Relaxed structures from a DFT study of these cases:
- the reaction Si* + F* + Hhfac(g) → Si(hfac)* + HF(g) at a top Si atom (originally bonded to 3 O and 1 F) on α-cristobalite SiO2(101) with 4.9 F per nm²
- a top Si atom (originally bonded to 3 O and 1 F) carrying 1 hfac (the surface has 1 F fewer) on α-cristobalite SiO2(101) with 4.9 F per nm²

They can include metastable forms and reference structures, such as a clean host or a free molecule. Learned potentials proposed many of the starting structures, and made any amorphous part.

A slab (C5F13H9O58Si32), relaxed in r2SCAN+rVV10 with the first 40 atoms held:
117
Lattice="12.8567 0 0 -2.0524 12.6918 0 0 0 27.5" pbc="T T F"
H 7.08 2.814 6
H 3.353 5.987 6
H -0.375 9.16 6
H 8.755 12.333 6
H 1.73 0.184 6.474
H 10.859 3.357 6.474
H 7.132 6.53 6.474
H 3.405 9.703 6.474
O 5.86 1.102 7.332
O 2.133 4.275 7.332
O 11.262 7.448 7.332
O 7.535 10.621 7.332
Si 6.589 2.542 7.355
Si 2.862 5.715 7.355
Si -0.866 8.888 7.355
Si 8.264 12.061 7.355
Si 2.254 0.295 7.843
O 9.267 0.518 7.773
Si 11.383 3.467 7.843
O 5.539 3.691 7.773
Si 7.656 6.64 7.843
O 1.812 6.864 7.773
Si 3.929 9.813 7.843
O 10.941 10.037 7.773
O 0 2.816 7.898
O 9.129 5.989 7.898
O 5.402 9.162 7.898
O 1.675 12.335 7.898
Si 5.232 0.017 8.345
O 2.383 1.84 8.29
Si 1.505 3.19 8.345
O 11.512 5.013 8.29
Si 10.634 6.363 8.345
O 7.785 8.186 8.29
Si 6.907 9.536 8.345
O 4.058 11.358 8.29
O 7.806 2.577 8.414
O 4.078 5.75 8.414
O 0.351 8.923 8.414
O 9.481 12.096 8.414
Si 9.103 1.719 8.845
Si 5.376 4.892 8.844
Si 1.649 8.065 8.844
Si 10.78 11.237 8.846
O 10.407 2.674 8.866
O 6.681 5.846 8.865
O 2.953 9.02 8.865
O -0.775 12.194 8.865
O 5.246 0.652 9.834
O 1.539 3.828 9.827
O 10.676 6.99 9.836
O 6.93 10.148 9.841
O 8.903 1.119 10.328
O 5.173 4.296 10.326
O 1.443 7.468 10.326
O 10.588 10.644 10.334
Si 4.702 0.358 11.327
O 0.219 2.083 11.252
Si 0.97 3.514 11.3
O 9.402 5.262 11.309
Si 10.131 6.703 11.327
Si 6.395 9.856 11.336
O 1.931 11.601 11.299
O 5.685 8.407 11.351
O -0.072 4.666 11.733
O 9.086 7.855 11.75
Si 9.512 1.258 11.819
O 3.643 1.483 11.782
O 7.286 3.775 11.84
Si 5.803 4.409 11.81
O 3.543 6.947 11.846
Si 2.074 7.605 11.809
Si -1.655 10.792 11.825
O 5.341 11.003 11.756
O 10.981 0.59 11.888
O -0.185 10.134 11.899
O 9.673 2.809 12.242
O 2.213 9.155 12.239
O -1.52 12.348 12.242
Si 12.49 0.986 12.275
Si 8.783 4.147 12.291
O 5.918 5.95 12.276
Si 5.038 7.295 12.326
Si 1.33 10.495 12.304
O 5.928 0.384 12.376
O 2.173 3.518 12.371
O 11.34 6.728 12.398
O 7.622 9.92 12.384
O 8.529 0.481 12.827
Si 3.498 2.727 12.817
O 4.87 3.551 12.794
Si -0.206 5.881 12.788
O 1.092 6.821 12.814
Si 8.922 9.069 12.803
O 10.223 10.013 12.837
Si 5.176 12.226 12.798
F 12.543 1.614 13.72
F 8.798 4.715 13.758
F 5.043 7.866 13.789
F 1.391 11.071 13.766
F -0.372 5.289 14.235
F 8.714 8.49 14.243
F 4.968 11.662 14.244
O 3.283 2.02 14.288
O 3.182 4.873 14.447
F 1.574 0.066 15.164
C 2.556 2.195 15.378
C 2.537 4.654 15.453
F 2.198 6.996 15.689
C 2.154 3.35 15.946
C 2.245 0.849 16.019
F 3.384 0.226 16.341
C 2.146 5.85 16.356
H 1.562 3.286 16.847
F 0.915 5.704 16.866
F 1.51 0.981 17.126
F 3.011 5.916 17.385

A slab (C5F13H9O58Si32), relaxed in r2SCAN+rVV10 with the first 40 atoms held:
117
Lattice="12.8567 0 0 -2.0524 12.6918 0 0 0 27.5" pbc="T T F"
H 7.08 2.814 6
H 3.353 5.987 6
H -0.375 9.16 6
H 8.755 12.333 6
H 1.73 0.184 6.474
H 10.859 3.357 6.474
H 7.132 6.53 6.474
H 3.405 9.703 6.474
O 5.86 1.102 7.332
O 2.133 4.275 7.332
O 11.262 7.448 7.332
O 7.535 10.621 7.332
Si 6.589 2.542 7.355
Si 2.862 5.715 7.355
Si -0.866 8.888 7.355
Si 8.264 12.061 7.355
Si 2.254 0.295 7.843
O 9.267 0.518 7.773
Si 11.383 3.467 7.843
O 5.539 3.691 7.773
Si 7.656 6.64 7.843
O 1.812 6.864 7.773
Si 3.929 9.813 7.843
O 10.941 10.037 7.773
O 0 2.816 7.898
O 9.129 5.989 7.898
O 5.402 9.162 7.898
O 1.675 12.335 7.898
Si 5.232 0.017 8.345
O 2.383 1.84 8.29
Si 1.505 3.19 8.345
O 11.512 5.013 8.29
Si 10.634 6.363 8.345
O 7.785 8.186 8.29
Si 6.907 9.536 8.345
O 4.058 11.358 8.29
O 7.806 2.577 8.414
O 4.078 5.75 8.414
O 0.351 8.923 8.414
O 9.481 12.096 8.414
Si 9.104 1.718 8.848
Si 5.377 4.893 8.842
Si 1.649 8.065 8.845
Si 10.778 11.238 8.845
O 10.408 2.674 8.865
O 6.681 5.847 8.866
O 2.953 9.02 8.865
O -0.775 12.193 8.866
O 5.25 0.656 9.826
O 1.542 3.812 9.839
O 10.657 6.979 9.838
O 6.944 10.173 9.83
O 8.906 1.128 10.336
O 5.174 4.302 10.327
O 1.451 7.47 10.331
O 10.577 10.642 10.331
Si 4.707 0.364 11.315
O 0.229 2.108 11.31
Si 0.983 3.536 11.327
Si 10.112 6.71 11.332
O 5.638 8.464 11.293
Si 6.389 9.895 11.319
O 1.878 11.638 11.296
O 9.368 5.277 11.357
O -0.048 4.703 11.742
O 9.073 7.873 11.739
O 5.346 11.039 11.748
Si 9.508 1.273 11.831
O 3.688 1.538 11.751
Si 5.787 4.478 11.811
Si 2.064 7.629 11.819
Si -1.672 10.796 11.822
O 10.983 0.618 11.899
O 7.242 3.791 11.89
O 3.536 6.969 11.89
O -0.205 10.127 11.897
O 5.956 6.032 12.212
O 2.206 9.187 12.225
O -1.521 12.351 12.233
Si 12.492 0.992 12.308
O 9.645 2.825 12.256
Si 8.747 4.155 12.334
Si 5.046 7.354 12.293
Si 1.303 10.515 12.297
O 5.923 0.367 12.355
O 2.185 3.548 12.406
O 11.337 6.762 12.38
O 7.599 9.919 12.386
O 8.537 0.485 12.838
Si 3.527 2.747 12.797
O 4.759 3.773 12.83
Si -0.217 5.914 12.798
O 1.085 6.857 12.837
Si 8.905 9.077 12.8
O 10.201 10.029 12.837
Si 5.176 12.248 12.81
F 12.548 1.56 13.773
F 8.758 4.711 13.804
F 5.089 7.919 13.76
F 1.353 11.088 13.762
F -0.434 5.337 14.238
F 8.701 8.491 14.238
F 4.959 11.661 14.246
O 3.362 2.086 14.286
O 6.249 2.053 14.525
C 3.515 2.556 15.521
F 1.433 3.627 15.481
C 5.997 2.517 15.613
F 8.335 2.531 16.056
C 2.171 2.769 16.199
C 4.674 2.779 16.166
F 1.505 1.611 16.27
C 7.165 2.891 16.561
F 7.171 4.221 16.764
H 4.612 3.145 17.181
F 2.299 3.257 17.435
F 7.011 2.297 17.759

A slab (C5F13H9O58Si32), relaxed in r2SCAN+rVV10 with the first 40 atoms held:
117
Lattice="12.8567 0 0 -2.0524 12.6918 0 0 0 27.5" pbc="T T F"
H 7.08 2.814 6
H 3.353 5.987 6
H -0.375 9.16 6
H 8.755 12.333 6
H 1.73 0.184 6.474
H 10.859 3.357 6.474
H 7.132 6.53 6.474
H 3.405 9.703 6.474
O 5.86 1.102 7.332
O 2.133 4.275 7.332
O 11.262 7.448 7.332
O 7.535 10.621 7.332
Si 6.589 2.542 7.355
Si 2.862 5.715 7.355
Si -0.866 8.888 7.355
Si 8.264 12.061 7.355
Si 2.254 0.295 7.843
O 9.267 0.518 7.773
Si 11.383 3.467 7.843
O 5.539 3.691 7.773
Si 7.656 6.64 7.843
O 1.812 6.864 7.773
Si 3.929 9.813 7.843
O 10.941 10.037 7.773
O 0 2.816 7.898
O 9.129 5.989 7.898
O 5.402 9.162 7.898
O 1.675 12.335 7.898
Si 5.232 0.017 8.345
O 2.383 1.84 8.29
Si 1.505 3.19 8.345
O 11.512 5.013 8.29
Si 10.634 6.363 8.345
O 7.785 8.186 8.29
Si 6.907 9.536 8.345
O 4.058 11.358 8.29
O 7.806 2.577 8.414
O 4.078 5.75 8.414
O 0.351 8.923 8.414
O 9.481 12.096 8.414
Si 9.102 1.719 8.845
Si 5.378 4.892 8.843
Si 1.649 8.064 8.844
Si 10.779 11.238 8.847
O 10.408 2.672 8.866
O 6.68 5.848 8.864
O 2.952 9.02 8.866
O -0.774 12.193 8.865
O 5.242 0.66 9.829
O 1.556 3.814 9.838
O 10.659 6.97 9.843
O 6.945 10.17 9.832
O 8.881 1.126 10.327
O 5.178 4.298 10.325
O 1.445 7.465 10.326
O 10.591 10.642 10.334
Si 4.712 0.347 11.318
O 0.227 2.087 11.257
Si 0.984 3.514 11.317
O 9.358 5.254 11.34
Si 10.11 6.684 11.334
O 5.652 8.429 11.273
Si 6.394 9.862 11.317
O 1.899 11.612 11.281
O -0.054 4.676 11.734
O 9.077 7.851 11.748
O 10.973 0.603 11.846
Si 9.5 1.26 11.815
O 3.691 1.493 11.814
Si 5.775 4.458 11.82
Si 2.061 7.609 11.814
Si -1.673 10.799 11.832
O 5.335 10.99 11.76
O 7.232 3.773 11.9
O 3.534 6.953 11.877
O -0.201 10.143 11.93
O 5.949 6.011 12.229
O 2.202 9.164 12.23
O -1.539 12.355 12.245
Si 12.471 0.996 12.272
O 9.633 2.806 12.257
Si 8.739 4.14 12.332
Si 5.043 7.334 12.285
Si 1.321 10.505 12.297
O 5.934 0.345 12.356
O 2.164 3.504 12.415
O 11.33 6.722 12.39
O 7.599 9.892 12.387
O 8.547 0.449 12.823
Si 3.51 2.725 12.838
O 4.728 3.76 12.815
Si -0.216 5.88 12.796
O 1.082 6.831 12.827
Si 8.911 9.058 12.804
O 10.199 10.019 12.836
Si 5.186 12.216 12.797
F 12.479 1.62 13.715
F 5.078 7.929 13.74
F 8.778 4.713 13.794
F 1.424 11.092 13.756
F -0.407 5.295 14.236
F 8.711 8.48 14.246
F 4.957 11.673 14.253
O 3.245 2.196 14.354
O 6.195 2.129 14.503
F 1.546 0.083 14.983
C 3.471 1.373 15.361
C 5.947 1.509 15.514
C 2.158 0.834 15.913
C 4.641 1.042 15.939
F 8.285 1.297 15.902
F 1.34 1.842 16.231
C 7.104 1.2 16.5
H 4.591 0.388 16.797
F 2.336 0.079 16.998
F 4.941 12.667 17.035
F 7.062 2.09 17.509
